Relaxed structures from a DFT study of Cr on Cu's site at the 1/2⟨110⟩ 60° dislocation in Cu (Fm-3m)

They can include metastable forms and reference structures, such as a clean host or a free molecule. Learned potentials proposed many of the starting structures, and made any amorphous part.

The defect in the dipole's cell (CrCu629, net moment 3.5 μB), relaxed in PBEsol with the first 426 atoms held:
630
Lattice="38.3183 0 -0.6299 1.134 24.7042 0.6525 0 0 7.559" pbc="T T T"
Cu 18.339 0.992 -0.262
Cu 37.302 9.267 -0.253
Cu 22.832 0.849 -0.23
Cu 27.319 0.823 -0.156
Cu 19.851 2.97 -0.183
Cu 34.447 11.239 -0.177
Cu 31.819 0.883 -0.057
Cu 24.316 2.868 -0.147
Cu 28.772 2.868 -0.083
Cu 25.798 4.902 -0.086
Cu 21.376 4.965 -0.121
Cu 16.905 5.121 -0.135
Cu 22.924 6.986 -0.073
Cu 27.272 6.958 -0.053
Cu 31.613 7.018 -0.056
Cu 18.603 7.118 -0.092
Cu 35.933 7.139 -0.117
Cu 33.022 9.123 -0.106
Cu 30.176 11.139 -0.064
Cu 31.607 13.244 -0.091
Cu 33.232 2.956 -0.027
Cu 37.722 3.107 0.033
Cu 30.205 4.933 -0.049
Cu 34.618 5.036 -0.019
Cu 24.434 9.028 -0.037
Cu 28.729 9.04 -0.048
Cu 20.152 9.137 -0.045
Cu 25.911 11.092 -0.016
Cu 21.645 11.161 -0.004
Cu 23.115 13.19 0.03
Cu 27.36 13.18 -0.005
Cu 28.777 15.287 0.007
Cu 30.151 17.4 0.036
Cu 24.568 15.238 0.063
Cu 20.353 15.375 0.083
Cu 25.974 17.339 0.115
Cu 21.868 17.389 0.132
Cu 24.024 19.441 0.17
Cu 28.649 19.459 0.201
Cu 1.882 7.311 0.271
Cu 25.514 21.459 0.269
Cu 22.476 23.546 0.329
Cu 30.078 21.494 0.379
Cu 26.986 23.493 0.387
Cu 31.522 23.528 0.525
Cu 0.779 5.183 0.729
Cu 3.948 3.23 0.837
Cu 20.588 0.906 1.011
Cu 16.083 1.089 0.986
Cu 11.574 1.232 0.953
Cu 8.514 3.272 1.002
Cu 5.376 5.264 1.049
Cu 25.073 0.823 1.06
Cu 22.087 2.905 1.091
Cu 26.544 2.857 1.143
Cu 17.604 3.058 1.067
Cu 13.071 3.241 1.051
Cu 19.151 5.034 1.129
Cu 14.624 5.216 1.125
Cu 9.965 5.306 1.124
Cu 38.073 7.225 1.056
Cu 35.164 9.186 1.094
Cu 33.741 13.292 1.095
Cu 29.57 0.842 1.157
Cu 34.068 0.947 1.237
Cu 31.001 2.902 1.207
Cu 23.59 4.921 1.154
Cu 28.002 4.907 1.194
Cu 32.408 4.977 1.225
Cu 20.756 7.04 1.176
Cu 25.098 6.959 1.198
Cu 29.444 6.98 1.209
Cu 33.777 7.071 1.185
Cu 16.478 7.215 1.163
Cu 8.213 7.37 1.197
Cu 12.332 7.409 1.169
Cu 26.582 9.021 1.222
Cu 22.288 9.067 1.22
Cu 30.876 9.075 1.191
Cu 18.027 9.23 1.212
Cu 13.807 9.441 1.219
Cu 28.043 11.108 1.226
Cu 32.311 11.181 1.15
Cu 29.481 13.21 1.22
Cu 30.89 15.311 1.211
Cu 32.265 17.403 1.168
Cu 35.471 3.026 1.258
Cu 36.843 5.107 1.274
Cu 23.778 11.107 1.253
Cu 19.519 11.247 1.256
Cu 15.279 11.455 1.26
Cu 25.239 13.164 1.277
Cu 20.992 13.262 1.296
Cu 16.753 13.47 1.3
Cu 22.46 15.28 1.336
Cu 26.672 15.254 1.301
Cu 18.243 15.485 1.344
Cu 4.005 7.338 1.35
Cu 23.921 17.324 1.386
Cu 28.05 17.378 1.352
Cu 19.789 17.499 1.393
Cu 15.524 17.684 1.382
Cu 26.353 19.438 1.435
Cu 21.692 19.502 1.432
Cu 17.148 19.687 1.429
Cu 30.935 19.482 1.532
Cu 23.237 21.484 1.509
Cu 18.7 21.659 1.49
Cu 14.21 21.822 1.469
Cu 15.713 23.815 1.548
Cu 27.796 21.473 1.567
Cu 24.729 23.501 1.611
Cu 20.22 23.628 1.573
Cu 32.362 21.517 1.75
Cu 29.252 23.505 1.707
Cu 33.785 23.576 1.852
Cu 1.669 3.186 1.986
Cu 13.827 1.177 2.232
Cu 6.231 3.251 2.2
Cu 3.078 5.236 2.17
Cu 22.832 0.849 2.29
Cu 18.339 0.992 2.257
Cu 19.851 2.97 2.336
Cu 15.343 3.156 2.32
Cu 10.794 3.279 2.294
Cu 37.302 9.267 2.267
Cu 34.447 11.239 2.343
Cu 27.319 0.823 2.363
Cu 24.316 2.868 2.373
Cu 28.772 2.868 2.437
Cu 25.798 4.902 2.434
Cu 21.376 4.965 2.399
Cu 16.905 5.121 2.384
Cu 7.662 5.286 2.365
Cu 12.299 5.29 2.387
Cu 22.924 6.986 2.447
Cu 18.603 7.118 2.427
Cu 35.933 7.139 2.403
Cu 14.389 7.326 2.424
Cu 10.282 7.41 2.438
Cu 33.022 9.123 2.414
Cu 31.607 13.244 2.429
Cu 33.018 15.344 2.383
Cu 31.819 0.883 2.463
Cu 33.232 2.956 2.492
Cu 30.205 4.933 2.47
Cu 34.618 5.036 2.501
Cu 27.272 6.958 2.466
Cu 31.613 7.018 2.463
Cu 6.117 7.343 2.503
Cu 24.434 9.028 2.483
Cu 28.729 9.04 2.472
Cu 20.152 9.137 2.475
Cu 15.915 9.339 2.473
Cu 11.7 9.499 2.49
Cu 25.911 11.092 2.504
Cu 30.176 11.139 2.456
Cu 21.645 11.161 2.515
Cu 17.398 11.351 2.517
Cu 13.156 11.537 2.525
Cu 23.115 13.19 2.549
Cu 27.36 13.18 2.514
Cu 28.777 15.287 2.526
Cu 37.722 3.107 2.552
Cu 18.872 13.364 2.558
Cu 14.627 13.561 2.56
Cu 24.568 15.238 2.583
Cu 20.353 15.375 2.603
Cu 16.121 15.583 2.602
Cu 25.974 17.339 2.635
Cu 30.151 17.4 2.555
Cu 21.868 17.389 2.652
Cu 17.672 17.601 2.65
Cu 24.025 19.441 2.689
Cu 28.649 19.459 2.72
Cu 19.401 19.596 2.692
Cu 14.919 19.76 2.68
Cu 16.449 21.751 2.742
Cu 1.882 7.311 2.79
Cu 25.514 21.459 2.788
Cu 20.964 21.561 2.758
Cu 22.476 23.546 2.849
Cu 17.964 23.725 2.821
Cu 13.468 23.881 2.791
Cu 30.078 21.494 2.898
Cu 26.986 23.493 2.907
Cu 31.522 23.528 3.045
Cu 0.779 5.183 3.249
Cu 3.948 3.23 3.357
Cu 20.588 0.906 3.531
Cu 16.083 1.089 3.505
Cu 11.574 1.232 3.472
Cu 8.514 3.272 3.521
Cu 25.073 0.823 3.579
Cu 22.087 2.905 3.61
Cu 17.604 3.058 3.587
Cu 13.071 3.241 3.571
Cu 19.151 5.034 3.649
Cu 14.624 5.216 3.644
Cu 5.376 5.264 3.569
Cu 9.965 5.306 3.644
Cu 38.073 7.225 3.576
Cu 35.164 9.186 3.614
Cu 33.741 13.292 3.615
Cu 29.57 0.842 3.676
Cu 26.544 2.857 3.662
Cu 31.001 2.902 3.727
Cu 23.59 4.921 3.674
Cu 28.002 4.907 3.713
Cu 32.408 4.977 3.744
Cu 20.756 7.04 3.696
Cu 25.098 6.959 3.718
Cu 29.444 6.98 3.729
Cu 33.777 7.071 3.705
Cu 16.478 7.215 3.683
Cu 8.213 7.37 3.717
Cu 12.332 7.409 3.689
Cu 26.582 9.021 3.741
Cu 22.288 9.067 3.739
Cu 30.876 9.075 3.711
Cu 18.027 9.23 3.732
Cu 13.807 9.441 3.739
Cu 28.043 11.108 3.746
Cu 32.311 11.181 3.669
Cu 29.481 13.21 3.74
Cu 30.89 15.311 3.731
Cu 32.265 17.403 3.688
Cu 34.068 0.947 3.757
Cu 35.471 3.026 3.777
Cu 36.843 5.107 3.793
Cu 23.778 11.107 3.772
Cu 19.519 11.247 3.776
Cu 15.279 11.455 3.779
Cu 25.239 13.164 3.796
Cu 20.992 13.262 3.816
Cu 16.753 13.47 3.819
Cu 26.672 15.254 3.821
Cu 4.005 7.338 3.87
Cu 22.46 15.28 3.855
Cu 18.243 15.485 3.864
Cu 23.921 17.324 3.905
Cu 28.05 17.378 3.872
Cu 19.789 17.499 3.913
Cu 15.524 17.684 3.902
Cu 17.148 19.687 3.948
Cu 26.353 19.438 3.955
Cu 21.692 19.502 3.951
Cu 23.237 21.484 4.028
Cu 18.7 21.659 4.01
Cu 14.21 21.822 3.989
Cu 30.935 19.482 4.052
Cu 27.796 21.473 4.087
Cu 24.729 23.501 4.13
Cu 20.22 23.628 4.093
Cu 15.713 23.815 4.068
Cu 29.252 23.505 4.226
Cu 32.362 21.517 4.27
Cu 33.785 23.576 4.372
Cu 1.669 3.186 4.505
Cu 6.231 3.251 4.719
Cu 3.078 5.236 4.69
Cu 22.832 0.849 4.81
Cu 18.339 0.992 4.777
Cu 13.827 1.177 4.751
Cu 15.343 3.156 4.84
Cu 10.794 3.279 4.814
Cu 37.302 9.267 4.786
Cu 27.319 0.823 4.883
Cu 24.316 2.868 4.892
Cu 19.851 2.97 4.856
Cu 21.376 4.965 4.919
Cu 16.905 5.121 4.904
Cu 7.662 5.286 4.885
Cu 12.299 5.29 4.907
Cu 18.603 7.118 4.947
Cu 35.933 7.139 4.922
Cu 14.389 7.326 4.943
Cu 33.022 9.123 4.934
Cu 34.447 11.239 4.862
Cu 31.607 13.244 4.948
Cu 33.018 15.344 4.902
Cu 31.819 0.883 4.982
Cu 28.772 2.868 4.956
Cu 33.232 2.956 5.012
Cu 25.798 4.902 4.953
Cu 30.205 4.933 4.99
Cu 34.618 5.036 5.02
Cu 22.924 6.986 4.966
Cu 27.272 6.958 4.986
Cu 31.613 7.018 4.983
Cu 6.117 7.343 5.022
Cu 10.282 7.41 4.958
Cu 24.434 9.028 5.003
Cu 28.729 9.04 4.992
Cu 20.152 9.137 4.994
Cu 15.915 9.339 4.992
Cu 11.7 9.499 5.01
Cu 25.911 11.092 5.023
Cu 30.176 11.139 4.975
Cu 21.645 11.161 5.035
Cu 17.398 11.351 5.037
Cu 13.156 11.537 5.045
Cu 27.36 13.18 5.034
Cu 28.777 15.287 5.046
Cu 37.722 3.107 5.072
Cu 23.115 13.19 5.069
Cu 18.872 13.364 5.078
Cu 14.627 13.561 5.08
Cu 24.568 15.238 5.102
Cu 20.353 15.375 5.122
Cu 16.121 15.583 5.122
Cu 30.151 17.4 5.075
Cu 25.974 17.339 5.155
Cu 21.868 17.389 5.172
Cu 17.672 17.601 5.17
Cu 24.024 19.441 5.209
Cu 28.649 19.459 5.24
Cu 19.401 19.596 5.211
Cu 14.919 19.76 5.199
Cu 1.882 7.311 5.31
Cu 25.514 21.459 5.308
Cu 20.964 21.561 5.278
Cu 16.449 21.751 5.262
Cu 17.964 23.725 5.341
Cu 13.468 23.881 5.311
Cu 30.078 21.494 5.418
Cu 22.476 23.546 5.368
Cu 26.986 23.493 5.427
Cu 31.522 23.528 5.564
Cu 0.779 5.183 5.768
Cu 3.948 3.23 5.877
Cu 16.083 1.089 6.025
Cu 11.574 1.232 5.992
Cu 8.514 3.272 6.041
Cu 25.073 0.823 6.099
Cu 20.588 0.906 6.05
Cu 22.087 2.905 6.13
Cu 17.604 3.058 6.107
Cu 13.071 3.241 6.09
Cu 5.376 5.264 6.088
Cu 38.073 7.225 6.096
Cu 35.164 9.186 6.133
Cu 33.741 13.292 6.134
Cu 29.57 0.842 6.196
Cu 26.544 2.857 6.182
Cu 31.001 2.902 6.247
Cu 23.59 4.921 6.194
Cu 28.002 4.907 6.233
Cu 19.151 5.034 6.168
Cu 14.624 5.216 6.164
Cu 9.965 5.306 6.164
Cu 20.756 7.04 6.215
Cu 25.098 6.959 6.237
Cu 29.444 6.98 6.249
Cu 33.777 7.071 6.224
Cu 16.478 7.215 6.202
Cu 8.213 7.37 6.236
Cu 12.332 7.409 6.209
Cu 30.876 9.075 6.231
Cu 32.311 11.181 6.189
Cu 32.265 17.403 6.207
Cu 34.068 0.947 6.277
Cu 35.471 3.026 6.297
Cu 32.408 4.977 6.264
Cu 36.843 5.107 6.313
Cu 26.582 9.021 6.261
Cu 22.288 9.067 6.259
Cu 18.027 9.23 6.251
Cu 13.807 9.441 6.258
Cu 23.778 11.107 6.292
Cu 28.043 11.108 6.265
Cu 19.519 11.247 6.296
Cu 15.279 11.455 6.299
Cu 25.239 13.164 6.316
Cu 29.481 13.21 6.259
Cu 20.992 13.262 6.335
Cu 16.753 13.47 6.339
Cu 26.672 15.254 6.34
Cu 30.89 15.311 6.251
Cu 4.005 7.338 6.389
Cu 22.46 15.28 6.375
Cu 18.243 15.485 6.384
Cu 23.921 17.324 6.425
Cu 28.05 17.378 6.392
Cu 19.789 17.499 6.433
Cu 15.524 17.684 6.422
Cu 26.353 19.438 6.475
Cu 21.692 19.502 6.471
Cu 17.148 19.687 6.468
Cu 23.237 21.484 6.548
Cu 18.7 21.659 6.53
Cu 14.21 21.822 6.509
Cu 30.935 19.482 6.572
Cu 27.796 21.473 6.606
Cu 24.729 23.501 6.65
Cu 20.22 23.628 6.614
Cu 15.713 23.815 6.588
Cu 29.252 23.505 6.746
Cu 32.362 21.517 6.789
Cu 33.785 23.576 6.892
Cu 1.669 3.186 7.025
Cu 6.231 3.251 7.239
Cu 3.078 5.236 7.209
Cu 13.827 1.177 7.271
Cu 10.794 3.279 7.334
Cu 15.343 3.156 7.359
Cu 7.662 5.286 7.405
Cu 12.299 5.29 7.426
Cu 33.018 15.344 7.422
Cu 6.117 7.343 7.542
Cu 14.389 7.326 7.463
Cu 10.282 7.41 7.478
Cu 15.915 9.339 7.512
Cu 11.7 9.499 7.53
Cu 17.398 11.351 7.556
Cu 13.156 11.537 7.565
Cu 18.872 13.364 7.599
Cu 14.627 13.561 7.599
Cu 16.121 15.583 7.641
Cu 17.672 17.601 7.689
Cu 19.401 19.596 7.732
Cu 14.919 19.76 7.72
Cu 20.964 21.561 7.798
Cu 16.449 21.751 7.781
Cu 13.468 23.881 7.83
Cu 17.964 23.725 7.86
Cu 36.32 1.028 0.007
Cu 33.238 19.515 0.436
Cu 34.637 21.572 0.59
Cu 36.043 23.651 0.636
Cu 2.518 1.18 0.718
Cu 37.771 19.652 0.665
Cu 39.145 21.734 0.676
Cu 36.516 17.537 0.843
Cu 7.054 1.239 0.867
Cu 38.009 13.445 0.907
Cu 36.582 11.314 0.997
Cu 35.154 15.407 1.003
Cu 9.596 9.493 1.25
Cu 5.38 9.432 1.329
Cu 6.792 11.533 1.327
Cu 11.032 11.574 1.277
Cu 8.231 13.637 1.326
Cu 12.496 13.624 1.303
Cu 5.41 15.653 1.347
Cu 9.697 15.72 1.335
Cu 13.988 15.658 1.338
Cu 6.863 17.767 1.336
Cu 3.874 19.793 1.324
Cu 2.232 23.813 1.326
Cu 2.533 11.46 1.441
Cu 3.965 13.563 1.392
Cu 1.105 15.569 1.445
Cu 2.48 17.685 1.353
Cu 11.19 17.778 1.361
Cu 8.296 19.839 1.367
Cu 12.705 19.812 1.406
Cu 5.295 21.854 1.355
Cu 9.755 21.883 1.422
Cu 6.732 23.906 1.413
Cu 1.119 9.351 1.523
Cu 11.227 23.914 1.505
Cu 0.259 1.11 1.929
Cu 35.525 19.576 1.856
Cu 36.898 21.654 1.904
Cu 38.298 23.735 1.926
Cu 38.656 17.619 2.029
Cu 4.785 1.22 2.052
Cu 9.32 1.25 2.181
Cu 38.714 11.393 2.162
Cu 37.287 15.492 2.156
Cu 34.389 17.446 2.241
Cu 35.876 13.362 2.262
Cu 36.32 1.027 2.526
Cu 7.491 9.459 2.54
Cu 4.666 11.5 2.633
Cu 8.912 11.565 2.556
Cu 6.1 13.6 2.611
Cu 10.363 13.648 2.57
Cu 7.546 15.708 2.601
Cu 11.845 15.705 2.594
Cr 4.672 17.732 2.609
Cu 13.36 17.744 2.632
Cu 9.021 17.786 2.611
Cu 1.675 19.72 2.58
Cu 6.101 19.835 2.61
Cu 10.499 19.838 2.648
Cu 3.063 21.807 2.589
Cu 7.534 21.888 2.649
Cu 4.482 23.874 2.623
Cu 3.256 9.405 2.669
Cu 1.823 13.508 2.715
Cu 3.245 15.613 2.651
Cu 11.981 21.867 2.71
Cu 8.987 23.924 2.725
Cu 33.237 19.514 2.956
Cu 34.637 21.572 3.11
Cu 2.518 1.18 3.238
Cu 37.771 19.652 3.182
Cu 39.145 21.734 3.194
Cu 36.043 23.65 3.155
Cu 7.054 1.239 3.387
Cu 38.01 13.446 3.427
Cu 36.516 17.537 3.362
Cu 36.582 11.314 3.517
Cu 35.154 15.407 3.523
Cu 5.38 9.432 3.849
Cu 9.596 9.492 3.769
Cu 6.792 11.533 3.846
Cu 11.032 11.574 3.796
Cu 8.231 13.637 3.844
Cu 12.496 13.624 3.822
Cu 2.232 23.814 3.846
Cu 3.964 13.563 3.914
Cu 5.407 15.654 3.887
Cu 9.697 15.72 3.853
Cu 13.988 15.658 3.858
Cu 2.483 17.684 3.894
Cu 6.863 17.767 3.878
Cu 11.19 17.778 3.88
Cu 3.873 19.794 3.865
Cu 8.296 19.84 3.889
Cu 12.705 19.812 3.926
Cu 5.296 21.855 3.876
Cu 9.754 21.884 3.942
Cu 6.733 23.906 3.933
Cu 1.119 9.351 4.044
Cu 2.533 11.459 3.962
Cu 1.106 15.569 3.966
Cu 11.227 23.914 4.025
Cu 0.258 1.113 4.448
Cu 35.526 19.575 4.375
Cu 36.897 21.654 4.423
Cu 38.298 23.735 4.446
Cu 4.785 1.219 4.572
Cu 38.65 17.62 4.554
Cu 9.318 1.247 4.701
Cu 38.717 11.397 4.681
Cu 37.289 15.493 4.676
Cu 35.877 13.362 4.781
Cu 34.386 17.446 4.758
Cu 36.32 1.028 5.046
Cu 7.492 9.457 5.059
Cu 8.912 11.565 5.075
Cu 6.103 13.594 5.135
Cu 10.364 13.648 5.089
Cu 7.554 15.701 5.122
Cu 11.845 15.705 5.113
Cu 4.67 17.732 5.141
Cu 9.027 17.784 5.136
Cu 1.666 19.725 5.101
Cu 6.083 19.812 5.127
Cu 3.058 21.812 5.114
Cu 4.482 23.872 5.143
Cu 3.256 9.405 5.189
Cu 4.666 11.502 5.154
Cu 1.829 13.519 5.235
Cu 3.256 15.634 5.169
Cu 13.363 17.744 5.15
Cu 10.496 19.837 5.168
Cu 7.522 21.874 5.168
Cu 11.981 21.867 5.23
Cu 8.981 23.918 5.245
Cu 33.239 19.514 5.476
Cu 34.637 21.572 5.629
Cu 37.767 19.653 5.703
Cu 39.142 21.736 5.714
Cu 36.043 23.651 5.675
Cu 2.519 1.179 5.758
Cu 7.054 1.239 5.907
Cu 38.011 13.446 5.947
Cu 36.507 17.538 5.881
Cu 36.582 11.313 6.037
Cu 35.154 15.407 6.043
Cu 9.595 9.493 6.289
Cu 11.032 11.574 6.316
Cu 12.497 13.624 6.342
Cu 5.38 9.432 6.369
Cu 6.795 11.525 6.366
Cu 3.965 13.572 6.433
Cu 8.233 13.635 6.364
Cu 5.406 15.668 6.397
Cu 9.7 15.718 6.373
Cu 13.988 15.659 6.377
Cu 2.495 17.687 6.403
Cu 6.847 17.764 6.387
Cu 11.199 17.778 6.4
Cu 3.876 19.78 6.374
Cu 8.287 19.835 6.407
Cu 12.705 19.812 6.446
Cu 5.294 21.847 6.396
Cu 2.228 23.821 6.365
Cu 2.533 11.462 6.481
Cu 1.112 15.573 6.485
Cu 9.752 21.882 6.461
Cu 6.732 23.904 6.452
Cu 11.226 23.913 6.545
Cu 1.119 9.351 6.563
Cu 35.526 19.576 6.896
Cu 36.897 21.654 6.943
Cu 0.258 1.112 6.97
Cu 38.298 23.735 6.966
Cu 4.784 1.219 7.091
Cu 38.647 17.62 7.062
Cu 9.318 1.248 7.22
Cu 38.717 11.397 7.201
Cu 37.288 15.493 7.194
Cu 35.876 13.362 7.301
Cu 34.387 17.447 7.282
Cu 7.492 9.456 7.581
Cu 8.911 11.565 7.596
Cu 6.104 13.594 7.645
Cu 10.364 13.648 7.61
Cu 7.555 15.701 7.638
Cu 11.845 15.705 7.633
Cu 4.669 17.73 7.636
Cu 9.027 17.784 7.645
Cu 1.666 19.724 7.617
Cu 3.058 21.811 7.623
Cu 3.255 9.405 7.708
Cu 4.666 11.502 7.672
Cu 3.256 15.634 7.692
Cu 13.363 17.744 7.673
Cu 6.082 19.811 7.651
Cu 10.497 19.837 7.686
Cu 7.522 21.874 7.688
Cu 11.981 21.866 7.749
Cu 4.482 23.872 7.662
Cu 1.829 13.52 7.755
Cu 8.981 23.918 7.764

The defect in the perfect supercell (CrCu242, net moment 3.5 μB), relaxed in PBEsol with the first 39 atoms held:
243
Lattice="19.6389 0 1.2598 10.9105 18.5157 1.2598 0 0 7.559" pbc="T T T"
Cu 6.546 6.172 1.26
Cu 8.001 8.229 1.26
Cu 7.274 4.115 2.52
Cu 8.728 6.172 2.52
Cu 5.819 8.229 2.52
Cu 10.183 8.229 2.52
Cu 16.002 10.287 2.52
Cu 20.366 10.287 2.52
Cu 17.457 12.344 2.52
Cu 18.912 14.401 2.52
Cu 6.546 6.172 3.78
Cu 8.001 8.229 3.78
Cu 18.184 10.287 3.78
Cu 22.548 10.287 3.78
Cu 19.639 12.344 3.78
Cu 7.274 4.115 5.039
Cu 8.728 6.172 5.039
Cu 5.819 8.229 5.039
Cu 10.183 8.229 5.039
Cu 16.002 10.287 5.039
Cu 20.366 10.287 5.039
Cu 17.457 12.344 5.039
Cu 18.912 14.401 5.039
Cu 6.546 6.172 6.299
Cu 8.001 8.229 6.299
Cu 18.184 10.287 6.299
Cu 22.548 10.287 6.299
Cu 19.639 12.344 6.299
Cu 7.274 4.115 7.559
Cu 8.728 6.172 7.559
Cu 5.819 8.229 7.559
Cu 10.183 8.229 7.559
Cu 16.002 10.287 7.559
Cu 20.366 10.287 7.559
Cu 17.457 12.344 7.559
Cu 18.912 14.401 7.559
Cu 18.184 10.287 8.819
Cu 22.548 10.287 8.819
Cu 19.639 12.344 8.819
Cu 0.022 -0.001 0.011
Cu 2.197 0 1.265
Cu 6.55 0 1.258
Cu 10.907 0 1.26
Cu 15.253 0 1.271
Cu 3.641 2.058 1.26
Cu 8.002 2.058 1.26
Cu 12.364 2.058 1.259
Cu 16.723 2.078 1.271
Cu 5.093 4.115 1.26
Cu 9.456 4.114 1.26
Cu 13.819 4.115 1.259
Cu 10.91 6.172 1.26
Cu 15.273 6.176 1.26
Cu 12.365 8.229 1.26
Cu 9.456 10.284 1.26
Cu 13.82 10.287 1.26
Cu 10.912 12.341 1.26
Cu 12.366 14.401 1.26
Cu 4.377 0 2.52
Cu 8.725 0 2.518
Cu 13.078 0.001 2.525
Cu 17.458 0 2.533
Cu 1.456 2.055 2.519
Cu 5.82 2.058 2.52
Cu 10.183 2.058 2.519
Cu 14.541 2.061 2.521
Cu 18.91 2.054 2.518
Cu 2.909 4.114 2.519
Cu 11.637 4.115 2.519
Cu 15.997 4.128 2.525
Cu 20.365 4.113 2.52
Cu 4.364 6.172 2.52
Cu 13.091 6.172 2.519
Cu 17.456 6.175 2.52
Cu 21.821 6.172 2.52
Cu 14.546 8.233 2.519
Cu 18.912 8.23 2.52
Cu 23.276 8.229 2.52
Cu 7.274 10.286 2.52
Cu 11.639 10.283 2.519
Cu 24.73 10.286 2.521
Cu 8.729 12.341 2.521
Cu 13.094 12.343 2.52
Cu 21.82 12.345 2.52
Cu 26.185 12.341 2.521
Cu 10.189 14.389 2.526
Cu 14.549 14.401 2.52
Cu 23.274 14.401 2.521
Cu 27.639 14.394 2.522
Cu 29.101 16.437 2.533
Cu 11.645 16.454 2.523
Cu 16.003 16.459 2.52
Cu 20.364 16.458 2.521
Cu 24.725 16.456 2.521
Cu 2.197 -0.001 3.775
Cu 6.55 0 3.781
Cu 10.898 0 3.78
Cu 15.267 0.003 3.779
Cu 3.639 2.058 3.779
Cu 8.002 2.058 3.779
Cu 12.362 2.059 3.78
Cu 16.724 2.063 3.78
Cu 5.093 4.114 3.779
Cu 9.455 4.115 3.78
Cu 13.817 4.118 3.779
Cu 18.183 4.114 3.78
Cu 10.91 6.172 3.78
Cu 15.271 6.183 3.779
Cu 19.639 6.172 3.78
Cu 12.365 8.229 3.779
Cu 16.729 8.232 3.78
Cu 21.094 8.23 3.78
Cu 9.456 10.284 3.78
Cu 13.82 10.287 3.78
Cu 10.915 12.333 3.78
Cu 15.275 12.344 3.78
Cu 24.004 12.345 3.78
Cu 12.369 14.398 3.781
Cu 16.73 14.401 3.78
Cu 21.093 14.402 3.78
Cu 25.459 14.404 3.78
Cu 13.824 16.457 3.78
Cu 18.183 16.458 3.78
Cu 22.546 16.458 3.78
Cu 26.914 16.462 3.78
Cu 10.918 18.512 3.781
Cu 0.022 0 5.029
Cu 4.368 0 5.04
Cu 8.726 0 5.042
Cu 13.079 0 5.035
Cu 17.456 0 5.028
Cu 1.461 2.059 5.039
Cu 5.822 2.058 5.039
Cu 10.182 2.058 5.039
Cu 14.541 2.062 5.037
Cu 18.91 2.054 5.04
Cu 2.912 4.115 5.039
Cu 11.637 4.115 5.039
Cu 15.997 4.128 5.034
Cu 20.366 4.112 5.039
Cu 4.364 6.172 5.039
Cu 13.092 6.173 5.04
Cu 17.456 6.175 5.039
Cu 21.821 6.171 5.039
Cu 14.546 8.233 5.04
Cu 18.912 8.23 5.039
Cu 23.275 8.228 5.039
Cu 7.273 10.286 5.039
Cu 11.639 10.283 5.04
Cu 24.73 10.286 5.039
Cu 8.729 12.341 5.039
Cu 13.094 12.344 5.04
Cu 21.821 12.344 5.04
Cu 26.185 12.344 5.04
Cu 10.189 14.388 5.035
Cu 14.549 14.401 5.041
Cu 23.276 14.402 5.04
Cu 27.642 14.402 5.04
Cu 11.645 16.454 5.039
Cu 16.003 16.458 5.04
Cu 20.365 16.459 5.04
Cu 24.73 16.461 5.04
Cu 29.101 16.453 5.041
Cu 2.19 0.001 6.3
Cu 6.546 0 6.3
Cu 10.908 0 6.299
Cu 15.254 0.001 6.289
Cu 3.642 2.058 6.299
Cu 8.002 2.058 6.299
Cu 12.364 2.057 6.3
Cu 16.724 2.079 6.288
Cu 5.093 4.115 6.3
Cu 9.456 4.115 6.299
Cu 13.819 4.115 6.3
Cu 18.185 4.122 6.298
Cu 10.91 6.172 6.299
Cu 15.273 6.175 6.299
Cu 19.64 6.175 6.298
Cu 12.365 8.228 6.3
Cu 16.729 8.232 6.299
Cu 21.094 8.23 6.299
Cu 9.456 10.284 6.299
Cu 13.82 10.287 6.3
Cu 10.912 12.34 6.3
Cu 15.275 12.344 6.3
Cu 24.003 12.344 6.299
Cu 12.366 14.401 6.301
Cu 16.73 14.402 6.3
Cu 21.093 14.401 6.299
Cu 25.459 14.403 6.3
Cu 13.821 16.459 6.301
Cu 18.184 16.458 6.299
Cu 22.545 16.458 6.3
Cu 26.915 16.462 6.301
Cu 29.102 16.439 7.549
Cu 4.368 0 7.56
Cu 8.729 0 7.558
Cu 13.085 -0.001 7.559
Cr 17.457 0 7.56
Cu 1.462 2.06 7.56
Cu 5.822 2.058 7.559
Cu 10.182 2.058 7.559
Cu 14.549 2.056 7.559
Cu 18.925 2.077 7.56
Cu 2.911 4.116 7.56
Cu 11.638 4.115 7.559
Cu 16 4.122 7.559
Cu 20.375 4.126 7.559
Cu 4.365 6.172 7.559
Cu 13.091 6.172 7.559
Cu 17.457 6.177 7.559
Cu 21.825 6.178 7.559
Cu 14.547 8.23 7.559
Cu 18.912 8.231 7.559
Cu 23.278 8.232 7.559
Cu 7.274 10.285 7.559
Cu 11.638 10.285 7.559
Cu 24.732 10.287 7.559
Cu 8.729 12.339 7.559
Cu 13.094 12.344 7.56
Cu 21.82 12.344 7.559
Cu 26.186 12.343 7.559
Cu 10.185 14.394 7.56
Cu 14.548 14.401 7.56
Cu 23.274 14.401 7.559
Cu 27.64 14.395 7.559
Cu 11.637 16.46 7.56
Cu 16.003 16.458 7.559
Cu 20.363 16.459 7.559
Cu 24.724 16.456 7.559
Cu 18.185 4.121 8.82
Cu 19.639 6.174 8.819
Cu 16.729 8.232 8.819
Cu 21.093 8.23 8.819
Cu 15.275 12.344 8.819
Cu 24 12.339 8.819
Cu 16.73 14.401 8.819
Cu 21.093 14.401 8.819
Cu 25.45 14.391 8.82
Cu 26.9 16.439 8.819
Cu 13.822 16.459 8.819
Cu 18.184 16.458 8.819
Cu 22.544 16.458 8.819
